Relaxed structures: P63/mmc Ti(0001) on Fd-3m C(100)

7 cells of Ti(0001) on 8 of C(100), with [1-100] along [011]; the film is strained by −0.8% and −1.8% in the plane and +0.8% along its normal. The learned potential PET-MAD placed the film on the substrate, for up to three pairs of terminations. DFT then relaxed up to 6 Å on each side of the interface, with the rest of the substrate held and the rest of the film rigid, and the same atoms of each slab alone.

The interface (C128H16Ti35), relaxed in r2SCAN+rVV10:
179
Lattice="-5.0329 0 0 -2.5165 -10.0658 0 0 0 38.4" pbc="T T F"
H -5.279 -8.806 6.676
H -2.762 -8.806 6.676
H -5.279 -6.29 6.676
H -2.762 -6.29 6.676
H -5.279 -3.773 6.676
H -2.762 -3.773 6.676
H -5.279 -1.257 6.676
H -2.762 -1.257 6.676
H -6.395 -8.81 7.441
H -3.878 -8.81 7.441
H -6.395 -6.294 7.441
H -3.878 -6.294 7.441
H -3.878 -3.777 7.441
H -1.362 -3.777 7.441
H -3.878 -1.261 7.441
H -1.362 -1.261 7.441
C -4.884 -8.807 7.693
C -2.368 -8.807 7.693
C -4.884 -6.29 7.693
C -2.368 -6.29 7.693
C -4.884 -3.774 7.693
C -2.368 -3.774 7.693
C -4.884 -1.257 7.693
C -2.368 -1.257 7.693
C -5.038 -7.549 8.528
C -2.522 -7.549 8.528
C -5.038 -5.032 8.528
C -2.522 -5.032 8.528
C -5.038 -2.516 8.528
C -2.522 -2.516 8.528
C -2.522 0.001 8.528
C -0.005 0.001 8.528
C -6.293 -7.549 9.427
C -3.776 -7.549 9.427
C -3.776 -5.032 9.427
C -1.26 -5.032 9.427
C -3.776 -2.516 9.427
C -1.26 -2.516 9.427
C -3.776 0 9.427
C -1.26 0 9.427
C -6.291 -8.808 10.31
C -3.774 -8.808 10.31
C -6.291 -6.291 10.31
C -3.774 -6.291 10.31
C -3.774 -3.775 10.31
C -1.258 -3.775 10.31
C -3.774 -1.258 10.31
C -1.258 -1.258 10.31
C -5.033 -8.808 11.198
C -2.517 -8.808 11.198
C -5.033 -6.292 11.198
C -2.517 -6.292 11.198
C -5.033 -3.775 11.198
C -2.517 -3.775 11.198
C -5.033 -1.259 11.198
C -2.517 -1.259 11.198
C -5.033 -7.549 12.084
C -2.517 -7.549 12.084
C -5.033 -5.033 12.084
C -2.517 -5.033 12.084
C -5.033 -2.517 12.084
C -2.517 -2.517 12.084
C -2.517 0 12.084
C 0 0 12.084
C -6.291 -7.549 12.973
C -3.775 -7.549 12.973
C -3.775 -5.033 12.973
C -1.258 -5.033 12.973
C -3.775 -2.517 12.973
C -1.258 -2.517 12.973
C -3.775 0 12.973
C -1.258 0 12.973
C -6.291 -8.808 13.863
C -3.775 -8.808 13.863
C -6.291 -6.291 13.863
C -3.775 -6.291 13.863
C -3.775 -3.775 13.863
C -1.258 -3.775 13.863
C -3.775 -1.258 13.863
C -1.258 -1.258 13.863
C -5.033 -8.808 14.753
C -2.517 -8.808 14.753
C -5.033 -6.291 14.753
C -2.517 -6.291 14.753
C -5.033 -3.775 14.753
C -2.517 -3.775 14.753
C -5.033 -1.258 14.753
C -2.517 -1.258 14.753
C -5.033 -7.549 15.643
C -2.517 -7.549 15.643
C -5.033 -5.033 15.643
C -2.517 -5.033 15.643
C -5.033 -2.517 15.643
C -2.517 -2.517 15.643
C -2.517 0 15.643
C 0 0 15.643
C -6.291 -7.549 16.532
C -3.775 -7.549 16.532
C -3.775 -5.033 16.532
C -1.258 -5.033 16.532
C -3.775 -2.517 16.532
C -1.258 -2.517 16.532
C -3.775 0 16.532
C -1.258 0 16.532
C -6.292 -8.81 17.421
C -3.775 -8.81 17.419
C -6.294 -6.292 17.416
C -3.773 -6.291 17.414
C -3.774 -3.772 17.42
C -1.258 -3.772 17.418
C -3.774 -1.258 17.426
C -1.258 -1.258 17.424
C -5.032 -8.812 18.308
C -2.519 -8.808 18.32
C -5.033 -6.293 18.305
C -2.518 -6.291 18.308
C -5.034 -3.774 18.319
C -2.514 -3.775 18.31
C -5.035 -1.259 18.332
C -2.514 -1.26 18.313
C -2.515 -10.063 19.222
C -5.033 -7.553 19.182
C -2.517 -7.548 19.191
C -5.033 -5.036 19.189
C -2.517 -5.033 19.185
C -5.032 -2.521 19.22
C -2.514 -2.517 19.196
C -2.514 -0.001 19.194
C -6.27 -10.064 20.13
C -3.792 -10.058 20.133
C -6.287 -7.55 20.098
C -3.781 -7.54 20.104
C -3.771 -5.033 20.099
C -1.264 -5.043 20.102
C -3.756 -2.523 20.129
C -1.273 -2.522 20.133
C -6.295 -6.306 20.941
C -3.777 -6.275 20.942
C -6.304 -8.79 20.971
C -3.77 -8.77 20.983
C -3.787 -3.795 20.97
C -1.254 -3.813 20.978
C -3.789 -1.261 20.987
C -1.239 -1.259 21.002
Ti -4.95 -9.945 22.301
Ti -2.435 -2.656 22.304
Ti -4.968 -7.109 22.462
Ti -2.454 -5.502 22.479
Ti -2.455 -8.446 22.669
Ti -4.973 -4.162 22.662
Ti -4.968 -1.271 22.707
Ti -5.772 -8.507 24.849
Ti -3.348 -6.932 24.829
Ti -5.859 -5.68 24.826
Ti -3.259 -4.1 24.847
Ti -3.39 -9.887 24.895
Ti -0.874 -2.728 24.891
Ti -3.27 -1.27 24.869
Ti -4.988 -9.899 27.194
Ti -2.472 -8.461 27.194
Ti -4.988 -7.023 27.194
Ti -2.472 -5.585 27.194
Ti -4.988 -4.147 27.194
Ti -2.472 -2.709 27.194
Ti -4.988 -1.271 27.194
Ti -3.337 -9.9 29.576
Ti -5.853 -8.462 29.576
Ti -3.337 -7.024 29.576
Ti -5.853 -5.586 29.576
Ti -3.337 -4.148 29.576
Ti -0.82 -2.71 29.576
Ti -3.337 -1.272 29.576
Ti -5.005 -9.905 31.761
Ti -2.489 -8.467 31.761
Ti -5.006 -7.029 31.761
Ti -2.489 -5.591 31.761
Ti -5.006 -4.153 31.761
Ti -2.489 -2.715 31.761
Ti -5.006 -1.277 31.761

The strained slab of P63/mmc Ti(0001) alone (Ti35), relaxed in r2SCAN+rVV10:
35
Lattice="-5.0329 0 0 -2.5165 -10.0658 0 0 0 22.4" pbc="T T F"
Ti -2.621 -2.708 6.65
Ti -5.135 -9.897 6.651
Ti -2.621 -8.46 6.651
Ti -5.137 -7.021 6.651
Ti -2.621 -5.582 6.651
Ti -5.137 -4.145 6.651
Ti -5.139 -1.268 6.652
Ti -3.481 -9.902 8.821
Ti -5.998 -8.464 8.819
Ti -3.48 -7.026 8.818
Ti -5.997 -5.588 8.82
Ti -3.481 -4.151 8.82
Ti -0.965 -2.712 8.818
Ti -3.481 -1.275 8.818
Ti -5.133 -9.894 11.199
Ti -2.616 -8.456 11.199
Ti -5.133 -7.018 11.199
Ti -2.616 -5.58 11.199
Ti -5.133 -4.142 11.199
Ti -2.616 -2.704 11.199
Ti -5.133 -1.266 11.199
Ti -3.481 -9.895 13.58
Ti -5.998 -8.457 13.58
Ti -3.481 -7.019 13.58
Ti -5.998 -5.581 13.58
Ti -3.481 -4.143 13.58
Ti -0.965 -2.705 13.58
Ti -3.481 -1.267 13.58
Ti -5.15 -9.901 15.766
Ti -2.633 -8.463 15.766
Ti -5.15 -7.025 15.766
Ti -2.633 -5.587 15.766
Ti -5.15 -4.149 15.766
Ti -2.633 -2.711 15.766
Ti -5.15 -1.273 15.766
